Relaxed structures from a DFT study of atomic O adsorbed on Ru(10-15)

They can include metastable forms and reference structures, such as a clean host or a free molecule. Learned potentials proposed many of the starting structures, and made any amorphous part.

A slab (ORu80), relaxed in rev-vdW-DF2 with the first 40 atoms held:
81
Lattice="12.5651 0 0 -1.1695 10.7792 0 0 0 22.5" pbc="T T F"
Ru 6.883 0.747 6
Ru 6.591 3.442 6
Ru 6.299 6.136 6
Ru 6.006 8.831 6
Ru 0.308 0.034 6.134
Ru 0.016 2.728 6.134
Ru -0.276 5.423 6.134
Ru -0.569 8.118 6.134
Ru 4.544 1.856 6.804
Ru 4.252 4.551 6.804
Ru 3.96 7.246 6.804
Ru 3.667 9.941 6.804
Ru 10.535 1.143 6.937
Ru 10.242 3.838 6.937
Ru 9.95 6.533 6.937
Ru 9.657 9.227 6.937
Ru 2.498 0.271 7.607
Ru 2.205 2.966 7.607
Ru 1.913 5.661 7.607
Ru 1.621 8.355 7.607
Ru 8.196 2.252 7.741
Ru 7.903 4.947 7.741
Ru 7.611 7.642 7.741
Ru 7.318 10.337 7.741
Ru 0.159 1.381 8.411
Ru -0.134 4.075 8.411
Ru -0.426 6.77 8.411
Ru -0.718 9.465 8.411
Ru 6.149 0.667 8.544
Ru 5.857 3.362 8.544
Ru 5.564 6.057 8.544
Ru 5.272 8.752 8.544
Ru 10.385 2.49 9.214
Ru 10.092 5.185 9.214
Ru 9.8 7.88 9.214
Ru 9.508 10.574 9.214
Ru 3.81 1.777 9.348
Ru 3.518 4.471 9.348
Ru 3.225 7.166 9.348
Ru 2.933 9.861 9.348
Ru 8.347 0.906 10.011
Ru 8.056 3.598 10.009
Ru 7.764 6.296 10.013
Ru 7.47 8.994 10.009
Ru 1.768 0.191 10.111
Ru 1.474 2.884 10.109
Ru 1.179 5.581 10.113
Ru 0.888 8.277 10.11
Ru 6.005 2.02 10.793
Ru 5.698 4.7 10.816
Ru 5.404 7.412 10.815
Ru 5.128 10.095 10.793
Ru 11.968 1.299 10.935
Ru 11.682 3.991 10.931
Ru 11.383 6.689 10.933
Ru 11.095 9.387 10.932
Ru 3.336 5.815 11.583
Ru 3.93 0.426 11.654
Ru 9.637 2.407 11.736
Ru 3.634 3.128 11.665
Ru 9.333 5.102 11.742
Ru 9.04 7.799 11.744
Ru 3.05 8.504 11.666
Ru 8.759 10.495 11.737
Ru 1.582 1.532 12.321
Ru 1.284 4.227 12.316
Ru 0.986 6.924 12.316
Ru 0.702 9.62 12.322
Ru 7.035 6.217 12.446
Ru 7.549 0.82 12.469
Ru 7.261 3.514 12.477
Ru 6.676 8.905 12.477
Ru 11.889 2.654 13.079
Ru 11.59 5.346 13.076
Ru 11.296 8.045 13.076
Ru 11.017 10.739 13.079
Ru 5.324 1.961 13.226
Ru 4.45 10.006 13.227
Ru 5.038 4.56 13.3
Ru 4.729 7.406 13.299
O 4.684 5.962 14.515

A slab (ORu80), relaxed in rev-vdW-DF2 with the first 40 atoms held:
81
Lattice="12.5651 0 0 -1.1695 10.7792 0 0 0 22.5" pbc="T T F"
Ru 6.883 0.747 6
Ru 6.591 3.442 6
Ru 6.299 6.136 6
Ru 6.006 8.831 6
Ru 0.308 0.034 6.134
Ru 0.016 2.728 6.134
Ru -0.276 5.423 6.134
Ru -0.569 8.118 6.134
Ru 4.544 1.856 6.804
Ru 4.252 4.551 6.804
Ru 3.96 7.246 6.804
Ru 3.667 9.941 6.804
Ru 10.535 1.143 6.937
Ru 10.242 3.838 6.937
Ru 9.95 6.533 6.937
Ru 9.657 9.227 6.937
Ru 2.498 0.271 7.607
Ru 2.205 2.966 7.607
Ru 1.913 5.661 7.607
Ru 1.621 8.355 7.607
Ru 8.196 2.252 7.741
Ru 7.903 4.947 7.741
Ru 7.611 7.642 7.741
Ru 7.318 10.337 7.741
Ru 0.159 1.381 8.411
Ru -0.134 4.075 8.411
Ru -0.426 6.77 8.411
Ru -0.718 9.465 8.411
Ru 6.149 0.667 8.544
Ru 5.857 3.362 8.544
Ru 5.564 6.057 8.544
Ru 5.272 8.752 8.544
Ru 10.385 2.49 9.214
Ru 10.092 5.185 9.214
Ru 9.8 7.88 9.214
Ru 9.508 10.574 9.214
Ru 3.81 1.777 9.348
Ru 3.518 4.471 9.348
Ru 3.225 7.166 9.348
Ru 2.933 9.861 9.348
Ru 8.35 0.905 10.008
Ru 8.057 3.606 10.008
Ru 7.751 6.295 9.989
Ru 7.472 8.986 10.011
Ru 1.769 0.197 10.108
Ru 1.476 2.88 10.108
Ru 1.186 5.593 10.136
Ru 0.895 8.264 10.136
Ru 6.01 2.016 10.791
Ru 5.713 4.708 10.794
Ru 5.415 7.404 10.795
Ru 5.126 10.104 10.795
Ru 11.963 1.298 10.944
Ru 11.675 3.989 10.933
Ru 11.378 6.688 10.922
Ru 11.088 9.387 10.933
Ru 3.924 0.426 11.646
Ru 3.631 3.12 11.646
Ru 9.629 2.411 11.737
Ru 9.339 5.1 11.749
Ru 3.328 5.818 11.652
Ru 3.037 8.506 11.651
Ru 8.752 10.49 11.736
Ru 9.045 7.802 11.751
Ru 1.572 1.532 12.324
Ru 1.319 4.175 12.306
Ru 0.722 9.678 12.306
Ru 1.062 6.931 12.38
Ru 7.549 0.82 12.47
Ru 7.256 3.515 12.469
Ru 6.964 6.208 12.469
Ru 6.668 8.905 12.469
Ru 11.89 2.68 13.086
Ru 11.517 5.251 13.129
Ru 11.209 8.121 13.13
Ru 11.018 10.713 13.087
Ru 5.318 1.942 13.224
Ru 5.028 4.639 13.227
Ru 4.729 7.328 13.231
Ru 4.444 10.022 13.23
O -0.149 6.799 13.983

A slab (ORu80), relaxed in rev-vdW-DF2 with the first 40 atoms held:
81
Lattice="12.5651 0 0 -1.1695 10.7792 0 0 0 22.5" pbc="T T F"
Ru 6.883 0.747 6
Ru 6.591 3.442 6
Ru 6.299 6.136 6
Ru 6.006 8.831 6
Ru 0.308 0.034 6.134
Ru 0.016 2.728 6.134
Ru -0.276 5.423 6.134
Ru -0.569 8.118 6.134
Ru 4.544 1.856 6.804
Ru 4.252 4.551 6.804
Ru 3.96 7.246 6.804
Ru 3.667 9.941 6.804
Ru 10.535 1.143 6.937
Ru 10.242 3.838 6.937
Ru 9.95 6.533 6.937
Ru 9.657 9.227 6.937
Ru 2.498 0.271 7.607
Ru 2.205 2.966 7.607
Ru 1.913 5.661 7.607
Ru 1.621 8.355 7.607
Ru 8.196 2.252 7.741
Ru 7.903 4.947 7.741
Ru 7.611 7.642 7.741
Ru 7.318 10.337 7.741
Ru 0.159 1.381 8.411
Ru -0.134 4.075 8.411
Ru -0.426 6.77 8.411
Ru -0.718 9.465 8.411
Ru 6.149 0.667 8.544
Ru 5.857 3.362 8.544
Ru 5.564 6.057 8.544
Ru 5.272 8.752 8.544
Ru 10.385 2.49 9.214
Ru 10.092 5.185 9.214
Ru 9.8 7.88 9.214
Ru 9.508 10.574 9.214
Ru 3.81 1.777 9.348
Ru 3.518 4.471 9.348
Ru 3.225 7.166 9.348
Ru 2.933 9.861 9.348
Ru 8.354 0.906 10.017
Ru 8.054 3.602 10.008
Ru 7.764 6.296 10.009
Ru 7.469 8.989 10.009
Ru 1.765 0.185 10.116
Ru 1.471 2.892 10.116
Ru 1.183 5.575 10.124
Ru 0.89 8.281 10.124
Ru 6.002 2.014 10.799
Ru 5.714 4.711 10.794
Ru 5.415 7.406 10.799
Ru 5.129 10.1 10.795
Ru 11.973 1.3 10.941
Ru 11.665 3.999 10.923
Ru 11.378 6.688 10.938
Ru 11.082 9.375 10.923
Ru 3.926 0.421 11.646
Ru 3.632 3.124 11.649
Ru 3.343 5.817 11.642
Ru 3.052 8.51 11.644
Ru 9.639 2.422 11.723
Ru 9.339 5.097 11.739
Ru 9.045 7.804 11.737
Ru 8.765 10.481 11.723
Ru 1.636 1.541 12.291
Ru 1.249 4.214 12.337
Ru 0.977 6.921 12.328
Ru 0.663 9.623 12.337
Ru 7.55 0.822 12.474
Ru 7.258 3.516 12.47
Ru 6.963 6.21 12.473
Ru 6.674 8.903 12.471
Ru 11.589 5.331 13.079
Ru 11.294 8.058 13.079
Ru 5.322 1.942 13.23
Ru 11.905 2.624 13.185
Ru 5.028 4.637 13.227
Ru 4.734 7.33 13.231
Ru 4.446 10.025 13.228
Ru 11.02 10.77 13.184
O 11.934 1.294 14.551
